Relaxed structures from a DFT study of these cases:
- a Si dangling bond (backed by three N) with Al in place of the Si near the interface of SiO2 on Si3N4
- a Si dangling bond (backed by three N) near the interface of SiO2 on Si3N4

They can include metastable forms and reference structures, such as a clean host or a free molecule. Learned potentials proposed many of the starting structures, and made any amorphous part.

A periodic cell (AlH10N81O75Si96, charge +1, net moment 1 μB), relaxed in r2SCAN:
263
Lattice="11.3 0 0 0 11.3 0 0.0291 0.0511 25.4063" pbc="T T T"
O 6.316 10.141 0.123
Si 6.882 8.621 0.224
N 1.811 6.48 0.319
Si 3.222 9.734 0.287
O 10.514 10.591 0.305
O 9.001 5.898 0.367
N 10.729 7.87 0.414
Si 9.654 2.247 0.658
O 4.995 5.937 0.79
N 4.198 8.37 0.805
O 11.09 2.959 0.939
N 1.682 9.274 0.857
Si 1.16 2.022 1.044
Si 6.12 4.807 1.061
N 3.784 11.148 1.074
N 8.31 3.082 1.239
Si 3.487 3.831 1.3
Si 5.515 10.91 1.259
Si 10.031 6.616 1.383
N 6.267 1.041 1.588
O 2.563 2.543 1.661
N 5.096 3.517 1.71
N 9.28 0.869 1.831
N 6.649 7.969 1.826
Si 1.555 6.144 1.938
Si 10.639 11.12 1.86
Si 7.779 1.585 2.032
N 11.23 5.521 1.981
N 0.678 0.893 2.212
N 2.736 4.97 2.316
N 7.123 5.273 2.413
Si 5.044 8.417 2.359
Si 1.322 9.197 2.554
Si 5.528 2.159 2.703
Si 8.048 3.877 2.737
N 10.995 9.772 2.845
N 5.22 10.056 2.787
Si 7.419 6.912 2.917
N 9.17 7.08 2.909
H 10.285 9.051 2.912
Si 3.771 11.021 2.867
N 1.506 7.549 3.055
N 7.099 2.542 3.38
Si 11.003 4.633 3.423
H 3.698 6.841 3.456
N 2.397 10.189 3.494
N 4.321 1.267 3.618
N 0.893 3.444 3.735
N 9.491 3.887 3.692
N 4.453 7.473 3.685
Si 0.718 1.712 3.819
Si 2.408 4.251 3.829
H 9.7 1.566 3.854
N 10.469 1.337 4.462
Si 9.714 6.75 4.539
N 11.202 6.004 4.635
N 6.887 7.249 4.592
N 2.459 5.677 4.715
Si 1.39 6.931 4.702
N 1.965 1.153 4.894
N 3.454 3.525 4.973
Si 3.539 1.862 5.09
Si 1.91 10.721 5.077
H 7.417 2.398 5.193
Si 5.273 7.166 5.16
N 8.561 5.529 5.266
Si 9.063 3.906 5.391
N 0.345 10.413 5.652
Si 10.297 0.312 5.761
N 9.293 7.796 5.847
N 8.065 2.663 5.947
Si 3.331 4.978 5.949
N 4.894 5.649 6.029
Si 7.837 6.85 5.981
N 1.884 7.711 6.189
N 3.098 10.15 6.217
H 10.929 4.921 6.274
N 8.93 10.692 6.261
H 5.579 10.677 6.398
N 5.107 8.269 6.528
N 10.217 4.265 6.598
N 4.196 1.538 6.667
Si 3.387 8.529 6.771
Si 9.328 9.108 6.895
Si 4.309 11.136 6.952
N 10.756 0.872 7.282
N 2.292 5.169 7.349
Si 5.811 5.263 7.45
N 7.025 6.553 7.428
Si 0.391 10.659 7.354
Si 7.469 2.48 7.551
N 6.076 3.538 7.644
Si 1.855 6.801 7.717
N 7.726 9.162 7.746
Si 8.001 10.904 7.75
N 6.813 0.868 7.917
Si 6.351 8.144 7.864
N 10.789 9.308 7.92
N 1.652 0.239 8.131
Si 4.673 2.548 8.079
N 0.561 3.198 8.238
Si 10.234 3.834 8.252
N 3.206 7.683 8.295
Si 0.537 1.514 8.389
N 8.934 2.736 8.501
Si 1.965 4.086 8.622
N 4.239 10.845 8.677
N 3.253 3.08 8.865
N 4.915 5.534 8.859
N 0.602 6.961 8.903
Si 5.676 0.371 9.239
N 8.9 11.183 9.188
Si 0.268 8.623 9.265
Si 4.315 7.016 9.444
Si 2.618 10.979 9.419
N 10.174 4.955 9.547
N 5.638 8.146 9.466
Si 9.415 1.481 9.597
H 5.274 4.972 9.623
N 5.101 1.864 9.696
N 1.742 9.545 9.828
N 11.108 1.318 9.957
N 1.698 4.841 10.15
H 9.461 4.691 10.217
Si 0.242 5.783 10.195
N 6.487 10.646 10.292
Si 3.573 2.301 10.416
N 2.426 0.996 10.659
Si 8.069 11.184 10.687
N 10.9 8.748 10.81
Si 5.891 9.136 10.854
N 8.45 1.589 10.989
N 3.867 6.496 11.027
Si 2.927 5.024 11.341
Si 0.66 0.872 11.371
Si 1.179 9.222 11.423
N 3.677 3.487 11.696
N 11.149 6.217 11.831
Al 10.061 7.676 11.94
O 7.106 8.725 11.906
N 4.492 9.165 11.913
N 8.713 10.762 12.243
Si 3.76 7.638 12.318
N 0.957 10.679 12.252
N 2.02 8.001 12.357
Si 9.085 1.176 12.509
N 10.79 1.601 12.59
O 2.241 5.408 12.773
O 5.61 4.758 12.942
Si 1.145 6.594 12.918
Si 7.46 9.924 13.032
N 6.098 11.05 13.025
Si 4.531 3.549 13.252
Si 4.611 10.249 13.313
O 5.409 2.241 13.542
N 9.563 8.267 13.514
O 3.267 11.146 13.486
O 8.037 1.633 13.687
H 10.075 9.12 13.727
N 4.639 7.061 13.762
Si 1.711 10.745 13.783
Si 5.997 5.974 13.946
Si 6.495 1.145 13.951
O 7.439 6.787 13.957
Si 0.123 1.885 14.134
O 1.206 3.074 14.17
O 0.837 6.872 14.496
O 0.913 0.55 14.615
O 3.604 3.74 14.614
O 1.553 9.41 14.646
Si 8.355 7.988 14.657
N 7.511 9.483 14.702
N 4.801 9.561 14.905
O 10.259 2.182 15.191
O 6.176 5.155 15.345
Si 4.497 7.926 15.258
Si 2.241 3.296 15.415
Si 1.524 8.013 15.447
O 6.324 0.564 15.472
Si 6.221 10.226 15.657
O 3.035 7.61 15.851
O 9.005 7.82 16.12
O 2.404 1.88 16.244
O 5.629 7.407 16.333
O 1.501 4.376 16.432
Si 6.301 5.965 16.741
Si 10.222 1.995 16.793
O 10.463 5.802 16.831
O 0.785 8.245 16.854
O 8.725 1.555 17.14
O 0.061 0.959 17.261
Si 9.257 6.767 17.314
O 6.097 9.975 17.259
Si 1.668 0.898 17.369
Si 0.188 4.675 17.389
O 7.786 6.053 17.395
O 10.564 3.369 17.537
O 1.948 10.574 17.468
O 5.406 5.139 17.761
Si 1.194 9.25 18.078
O 4.653 2.785 18.357
Si 7.947 1.795 18.529
O 7.245 3.256 18.565
Si 5.804 10.777 18.643
O 6.813 0.705 18.711
O 2.232 1.573 18.735
Si 5.766 3.906 18.729
O 9.659 7.453 18.741
O 11.065 9.685 18.715
O 4.346 0.158 18.79
O 0.588 5.109 18.881
Si 3.799 1.646 19.133
O 2.077 8.394 19.166
Si 9.975 8.831 19.558
O 9.035 1.509 19.686
O 8.559 9.572 19.777
O 6.024 9.839 19.952
O 5.713 4.6 20.183
O 3.831 6.569 20.2
Si 0.728 4.981 20.484
Si 2.495 7.475 20.456
O 3.916 2.126 20.67
O 1.825 3.815 20.721
O 1.307 6.447 20.922
Si 7.37 9.846 20.858
Si 4.825 5.614 21.077
O 10.626 8.758 21.056
Si 8.961 1.001 21.22
O 10.643 4.556 21.278
Si 3.123 3.255 21.505
O 7.667 11.33 21.492
O 10.243 0.084 21.587
O 2.873 8.472 21.693
O 8.946 2.417 22.017
O 3.967 4.562 21.976
O 5.796 6.53 21.97
O 7.279 8.714 22.018
Si 10.845 9.985 22.121
Si 10.034 3.552 22.438
O 1.121 10.294 22.373
O 2.658 2.46 22.811
Si 6.817 7.398 22.86
Si 2.189 9.22 22.938
O 11.272 2.672 22.976
O 8.102 6.486 23.271
O 10.124 9.48 23.479
Si 1.392 2.928 23.66
O 9.337 4.316 23.699
O 1.435 4.611 23.746
O 1.273 8.156 23.767
O 3.682 6.549 23.983
O 3.231 9.822 24.045
Si 8.336 5.36 24.423
N 6.121 7.777 24.387
Si 2.543 5.5 24.547
H 9.581 1.777 24.706
O 1.486 1.868 24.892
O 6.918 4.772 25.008
Si 4.704 7.17 25.114
Si 9.967 9.272 25.062
O 3.368 4.241 25.16
Si 1.084 7.996 25.356
O 8.456 8.881 25.356

A periodic cell (AlH10N81O75Si96, charge +2), relaxed in r2SCAN:
263
Lattice="11.3 0 0 0 11.3 0 0.0291 0.0511 25.4063" pbc="T T T"
O 6.303 10.141 0.139
Si 6.876 8.621 0.232
N 1.794 6.462 0.316
Si 3.217 9.73 0.301
O 10.51 10.585 0.331
O 8.996 5.896 0.375
N 10.724 7.865 0.422
Si 9.635 2.246 0.688
O 4.99 5.923 0.794
N 4.187 8.36 0.806
N 1.677 9.266 0.869
O 11.087 2.938 0.951
Si 1.158 2.006 1.054
Si 6.124 4.802 1.081
N 3.776 11.142 1.098
N 8.303 3.088 1.292
Si 3.486 3.816 1.302
Si 5.512 10.906 1.284
Si 10.018 6.615 1.396
N 6.269 1.032 1.631
O 2.562 2.53 1.673
N 5.091 3.509 1.728
N 9.27 0.864 1.845
N 6.636 7.962 1.824
Si 1.532 6.119 1.931
Si 10.624 11.117 1.887
N 11.209 5.501 1.995
Si 7.779 1.587 2.08
N 0.684 0.874 2.226
N 2.722 4.954 2.314
N 7.112 5.282 2.437
Si 5.035 8.406 2.355
Si 1.306 9.182 2.56
Si 5.521 2.154 2.728
Si 8.038 3.888 2.795
N 5.207 10.04 2.806
Si 7.409 6.926 2.938
N 9.165 7.108 2.902
H 10.276 9.039 2.925
N 10.987 9.763 2.87
Si 3.76 11 2.885
N 1.487 7.53 3.049
N 7.079 2.544 3.425
Si 10.987 4.603 3.439
H 3.667 6.832 3.444
N 2.382 10.164 3.525
N 4.308 1.246 3.643
N 0.885 3.416 3.745
N 9.499 3.835 3.736
N 4.414 7.469 3.678
Si 0.711 1.688 3.822
Si 2.394 4.225 3.818
H 9.712 1.795 4.037
N 10.468 1.28 4.46
Si 9.675 6.713 4.529
N 11.178 5.986 4.647
N 6.85 7.381 4.587
N 2.433 5.649 4.713
Si 1.364 6.903 4.676
N 1.947 1.13 4.926
N 3.455 3.505 4.966
Si 3.522 1.845 5.093
N 8.458 5.544 5.12
Si 5.262 7.199 5.134
Si 1.887 10.702 5.095
H 7.421 2.445 5.195
Si 9.037 4.003 5.443
N 0.323 10.39 5.713
Si 10.278 0.299 5.774
Si 3.337 4.959 5.918
Si 7.801 6.825 5.922
N 9.291 7.76 5.88
N 8.06 2.699 5.968
N 4.883 5.659 6.016
N 1.897 7.694 6.165
N 3.066 10.148 6.265
N 8.923 10.667 6.295
H 10.844 4.988 6.366
H 5.563 10.672 6.438
N 5.084 8.27 6.546
N 4.162 1.534 6.704
N 10.163 4.295 6.666
Si 3.379 8.521 6.769
Si 9.292 9.067 6.909
Si 4.285 11.135 6.966
N 10.716 0.864 7.319
N 2.307 5.134 7.346
Si 5.793 5.261 7.428
N 7.017 6.534 7.409
Si 0.352 10.665 7.398
Si 7.451 2.493 7.544
Si 1.878 6.769 7.649
N 6.042 3.529 7.666
Si 7.974 10.885 7.748
Si 6.337 8.114 7.835
N 7.706 9.151 7.783
N 6.802 0.866 7.95
Si 4.647 2.547 8.102
N 10.764 9.333 8.057
N 1.613 0.24 8.186
N 0.548 3.183 8.32
Si 10.222 3.827 8.262
N 3.176 7.675 8.311
Si 0.502 1.524 8.4
N 8.897 2.742 8.538
Si 1.947 4.063 8.617
N 4.22 10.854 8.714
N 0.6 6.964 8.807
N 3.223 3.051 8.918
N 4.895 5.517 8.852
N 8.886 11.171 9.203
Si 5.66 0.384 9.252
Si 0.357 8.571 9.264
Si 4.297 6.992 9.432
Si 2.623 11.014 9.422
N 5.628 8.116 9.453
Si 9.38 1.489 9.59
N 10.208 4.909 9.615
H 5.279 4.964 9.611
N 5.08 1.859 9.754
H 9.293 5.241 9.893
N 1.757 9.551 9.87
N 11.06 1.286 9.979
N 1.671 4.866 10.133
Si 0.255 5.838 10.077
N 6.47 10.639 10.305
Si 3.555 2.309 10.463
N 2.388 0.962 10.749
Si 8.031 11.188 10.652
Si 5.919 9.1 10.809
N 8.408 1.555 11.014
N 3.845 6.471 11.043
N 11.213 8.294 11.07
Si 2.861 5.028 11.345
Si 0.631 0.893 11.356
N 0.035 6.846 11.519
Si 1.47 9.145 11.469
N 3.632 3.507 11.742
O 7.122 8.723 11.89
N 4.549 9.124 11.886
N 8.804 10.687 12.226
Si 3.913 7.581 12.347
Al 10.244 9.462 12.324
N 0.702 10.522 12.268
Si 9.091 1.231 12.51
N 2.232 8.08 12.534
N 10.79 1.602 12.6
O 2.028 5.413 12.711
Si 1.169 6.758 12.903
O 5.67 4.714 12.973
H 9.761 7.322 12.969
Si 7.411 9.884 13.032
N 6.103 11.045 13.001
Si 4.535 3.557 13.274
Si 4.614 10.2 13.28
N 9.617 8.221 13.426
O 3.169 10.971 13.357
O 5.373 2.208 13.546
O 8.032 1.575 13.689
N 4.732 7.01 13.771
Si 1.636 10.684 13.809
Si 6.473 1.129 13.959
Si 6.092 5.927 13.979
O 7.505 6.771 14.006
Si 0.132 1.936 14.145
O 1.198 3.127 14.19
O 0.949 0.598 14.543
O 0.758 6.917 14.461
O 3.604 3.771 14.622
Si 8.445 7.996 14.637
O 1.369 9.431 14.73
N 7.551 9.475 14.682
N 4.825 9.54 14.873
O 10.251 2.177 15.185
Si 4.511 7.899 15.247
Si 2.247 3.319 15.444
O 6.229 5.129 15.383
O 6.321 0.536 15.465
Si 1.466 8.001 15.479
O 3.008 7.612 15.73
Si 6.238 10.2 15.666
O 9.099 7.83 16.092
O 2.397 1.878 16.229
O 5.605 7.39 16.345
O 1.529 4.402 16.457
Si 10.234 1.987 16.801
O 10.472 5.784 16.833
Si 6.321 5.966 16.771
O 0.82 8.183 16.924
O 8.732 1.568 17.135
O 0.073 0.93 17.213
Si 9.296 6.787 17.318
O 6.095 9.95 17.254
Si 1.679 0.882 17.374
Si 0.207 4.68 17.422
O 7.808 6.114 17.392
O 10.616 3.349 17.537
O 1.958 10.555 17.458
O 5.43 5.14 17.784
Si 1.218 9.239 18.123
O 4.659 2.781 18.355
Si 7.956 1.788 18.535
O 7.252 3.249 18.57
Si 5.81 10.767 18.648
O 6.822 0.691 18.666
O 2.24 1.567 18.726
O 9.697 7.468 18.735
O 11.087 9.693 18.73
O 4.354 0.154 18.776
Si 5.772 3.896 18.753
O 0.584 5.121 18.907
Si 3.808 1.642 19.139
O 2.111 8.401 19.201
Si 9.991 8.84 19.579
O 9.043 1.489 19.68
O 8.564 9.563 19.774
O 6.035 9.832 19.948
O 5.717 4.583 20.203
O 3.84 6.552 20.22
Si 0.738 4.982 20.516
Si 2.517 7.469 20.496
O 3.921 2.118 20.671
O 1.842 3.815 20.714
O 1.318 6.449 20.944
Si 7.379 9.836 20.867
Si 4.833 5.598 21.104
O 10.634 8.759 21.071
Si 8.969 0.997 21.227
O 10.654 4.552 21.296
Si 3.125 3.242 21.518
O 7.669 11.328 21.482
O 10.248 0.079 21.587
O 2.896 8.471 21.72
O 8.948 2.419 22.004
O 3.975 4.541 21.995
O 5.805 6.52 21.98
O 7.284 8.704 22.019
Si 10.855 9.987 22.142
O 1.133 10.294 22.37
Si 10.035 3.547 22.456
O 2.644 2.433 22.805
Si 6.821 7.392 22.876
O 11.267 2.656 22.988
Si 2.198 9.225 22.958
O 8.103 6.479 23.282
O 10.133 9.49 23.496
Si 1.389 2.911 23.67
O 9.332 4.31 23.708
O 1.44 4.595 23.736
O 1.276 8.161 23.775
O 3.678 6.537 23.988
O 3.232 9.836 24.06
Si 8.332 5.353 24.438
N 6.114 7.777 24.391
Si 2.54 5.487 24.55
H 9.544 1.797 24.729
O 1.491 1.856 24.903
O 6.917 4.761 25.022
Si 4.701 7.159 25.121
Si 9.963 9.271 25.08
O 3.361 4.223 25.163
Si 1.078 7.988 25.363
O 8.448 8.883 25.351

A periodic cell (AlH10N81O75Si96, charge +2), relaxed in r2SCAN:
263
Lattice="11.3 0 0 0 11.3 0 0.0291 0.0511 25.4063" pbc="T T T"
O 6.313 10.142 0.112
Si 6.887 8.625 0.214
N 1.814 6.479 0.314
Si 3.221 9.732 0.272
O 10.527 10.593 0.306
O 8.997 5.902 0.367
N 10.733 7.874 0.412
Si 9.655 2.255 0.652
O 4.997 5.942 0.793
N 4.198 8.37 0.793
O 11.092 2.962 0.946
N 1.688 9.271 0.855
Si 1.163 2.027 1.039
Si 6.122 4.809 1.058
N 3.789 11.147 1.072
N 8.313 3.088 1.245
Si 5.523 10.918 1.246
Si 3.49 3.834 1.297
Si 10.03 6.62 1.375
N 6.274 1.043 1.593
O 2.567 2.546 1.663
N 5.098 3.52 1.713
N 9.285 0.873 1.825
N 6.646 7.976 1.822
Si 1.553 6.143 1.93
Si 10.642 11.125 1.857
Si 7.787 1.589 2.035
N 11.227 5.525 1.981
N 0.687 0.894 2.211
N 2.738 4.973 2.318
Si 5.039 8.411 2.343
N 7.119 5.278 2.417
Si 1.322 9.195 2.548
Si 5.534 2.165 2.702
Si 8.049 3.883 2.742
N 11 9.776 2.845
N 5.21 10.056 2.77
Si 7.42 6.916 2.907
N 9.167 7.09 2.903
H 10.288 9.055 2.907
Si 3.768 11.033 2.862
N 1.507 7.549 3.056
N 7.101 2.545 3.385
Si 11.001 4.632 3.419
H 3.671 6.859 3.441
N 2.4 10.19 3.49
N 4.324 1.268 3.618
N 0.893 3.446 3.736
N 9.492 3.886 3.698
N 4.44 7.472 3.674
Si 0.722 1.714 3.809
Si 2.406 4.252 3.826
H 9.7 1.644 3.893
N 10.475 1.331 4.453
Si 9.702 6.745 4.53
N 11.194 6.005 4.636
N 6.87 7.275 4.591
N 2.45 5.676 4.722
Si 1.378 6.929 4.695
N 1.968 1.154 4.893
N 3.452 3.524 4.977
Si 3.542 1.861 5.085
Si 5.259 7.152 5.141
Si 1.909 10.726 5.065
H 7.421 2.42 5.186
N 8.542 5.543 5.242
Si 9.063 3.934 5.399
N 0.345 10.412 5.645
Si 10.296 0.312 5.749
N 9.284 7.804 5.837
N 8.068 2.677 5.946
Si 3.323 4.973 5.948
N 4.888 5.649 6.027
Si 7.831 6.852 5.969
N 1.876 7.707 6.195
N 3.096 10.153 6.214
H 10.925 4.928 6.285
N 8.933 10.697 6.268
H 5.578 10.643 6.41
N 5.08 8.235 6.544
N 10.233 4.249 6.601
N 4.205 1.531 6.665
Si 3.359 8.538 6.769
Si 9.323 9.106 6.888
Si 4.31 11.133 6.954
N 10.765 0.873 7.271
Si 0.393 10.655 7.345
N 2.293 5.17 7.356
Si 5.814 5.261 7.448
N 7.024 6.554 7.423
Si 7.473 2.484 7.543
N 6.074 3.538 7.643
Si 1.84 6.796 7.717
N 7.722 9.165 7.744
Si 8.002 10.904 7.753
N 6.818 0.867 7.92
Si 6.363 8.135 7.883
N 10.785 9.311 7.919
N 1.648 0.226 8.137
Si 4.676 2.545 8.079
Si 10.23 3.834 8.247
N 0.562 3.191 8.262
N 3.192 7.697 8.308
Si 0.536 1.504 8.392
N 8.931 2.735 8.503
Si 1.969 4.086 8.633
N 4.24 10.842 8.678
N 4.909 5.542 8.849
N 3.256 3.08 8.866
N 0.592 6.956 8.901
Si 5.678 0.369 9.243
N 8.9 11.186 9.195
Si 0.262 8.617 9.262
Si 2.625 10.982 9.42
N 10.172 4.949 9.549
Si 4.317 7.016 9.457
N 5.64 8.145 9.472
Si 9.407 1.491 9.607
H 5.245 4.963 9.612
N 5.102 1.861 9.696
N 1.751 9.531 9.82
N 11.104 1.306 9.954
H 9.452 4.693 10.215
N 1.697 4.844 10.153
Si 0.235 5.779 10.2
N 6.49 10.642 10.291
Si 3.578 2.302 10.421
N 2.424 0.997 10.656
Si 8.066 11.184 10.701
N 10.912 8.745 10.815
Si 5.898 9.135 10.865
N 8.446 1.591 10.997
N 3.868 6.49 11.032
Si 0.659 0.87 11.379
Si 2.925 5.018 11.351
Si 1.193 9.21 11.429
N 3.678 3.485 11.698
N 11.145 6.23 11.828
O 7.119 8.723 11.905
N 4.496 9.159 11.914
Al 10.051 7.686 11.953
N 0.973 10.674 12.243
N 8.719 10.761 12.247
Si 3.771 7.631 12.328
N 2.028 7.991 12.352
Si 9.089 1.176 12.519
N 10.796 1.599 12.588
O 2.233 5.402 12.776
O 5.61 4.755 12.943
Si 1.144 6.593 12.924
Si 7.47 9.916 13.043
N 6.107 11.043 13.024
Si 4.536 3.545 13.262
Si 4.619 10.245 13.317
O 5.411 2.233 13.534
N 9.558 8.279 13.524
O 3.273 11.143 13.48
O 8.039 1.629 13.691
N 4.645 7.056 13.764
H 10.089 9.112 13.764
Si 1.721 10.743 13.789
Si 6.497 1.14 13.955
Si 6.007 5.966 13.952
O 7.444 6.787 13.952
Si 0.128 1.885 14.139
O 1.214 3.068 14.166
O 0.831 6.877 14.494
O 0.91 0.542 14.608
O 3.608 3.737 14.616
O 1.564 9.401 14.635
Si 8.353 7.982 14.671
N 7.506 9.477 14.711
N 4.804 9.553 14.905
O 10.259 2.179 15.188
O 6.187 5.15 15.347
Si 4.499 7.918 15.266
Si 2.243 3.292 15.422
O 6.319 0.559 15.473
Si 1.524 8.011 15.454
Si 6.218 10.223 15.672
O 3.035 7.6 15.849
O 9.007 7.815 16.127
O 2.401 1.872 16.241
O 5.636 7.401 16.329
O 1.502 4.375 16.429
Si 6.306 5.957 16.748
Si 10.219 1.993 16.794
O 10.468 5.802 16.833
O 0.783 8.251 16.853
O 8.72 1.556 17.134
O 0.059 0.956 17.253
Si 9.261 6.761 17.324
O 6.084 9.969 17.267
Si 1.665 0.896 17.375
Si 0.19 4.673 17.392
O 7.79 6.048 17.4
O 10.565 3.367 17.533
O 1.947 10.573 17.466
O 5.402 5.136 17.759
Si 1.192 9.252 18.082
O 4.646 2.783 18.353
Si 7.943 1.794 18.525
O 7.239 3.254 18.559
O 6.81 0.701 18.703
O 2.226 1.576 18.737
Si 5.76 3.901 18.729
O 9.662 7.451 18.747
O 11.063 9.686 18.715
Si 5.796 10.777 18.652
O 4.339 0.157 18.794
O 0.591 5.105 18.883
Si 3.794 1.647 19.135
O 2.077 8.392 19.163
Si 9.973 8.832 19.561
O 9.03 1.511 19.682
O 8.556 9.571 19.775
O 6.02 9.839 19.958
O 5.71 4.597 20.182
O 3.832 6.569 20.198
Si 0.73 4.982 20.487
Si 2.497 7.474 20.453
O 3.917 2.128 20.67
O 1.824 3.814 20.727
O 1.308 6.448 20.923
Si 7.37 9.849 20.858
Si 4.825 5.612 21.075
O 10.625 8.762 21.058
Si 8.958 1.006 21.217
O 10.644 4.559 21.281
Si 3.126 3.256 21.506
O 7.665 11.333 21.491
O 10.24 0.09 21.586
O 2.875 8.475 21.687
O 8.943 2.421 22.015
O 3.967 4.564 21.98
O 5.797 6.528 21.968
O 7.283 8.717 22.02
Si 10.843 9.992 22.117
Si 10.034 3.552 22.435
O 1.119 10.3 22.372
O 2.662 2.459 22.812
Si 6.822 7.397 22.85
Si 2.189 9.225 22.927
O 11.269 2.669 22.977
O 8.105 6.487 23.269
O 10.123 9.486 23.478
Si 1.391 2.924 23.653
O 9.341 4.314 23.703
O 1.434 4.607 23.748
O 1.279 8.159 23.762
O 3.684 6.548 23.978
O 3.231 9.829 24.038
Si 8.338 5.359 24.417
N 6.127 7.775 24.384
Si 2.545 5.497 24.538
H 9.582 1.786 24.701
O 1.488 1.868 24.891
O 6.92 4.773 25.008
Si 4.709 7.165 25.104
Si 9.972 9.278 25.058
O 3.374 4.244 25.16
Si 1.085 7.992 25.346
O 8.463 8.893 25.373
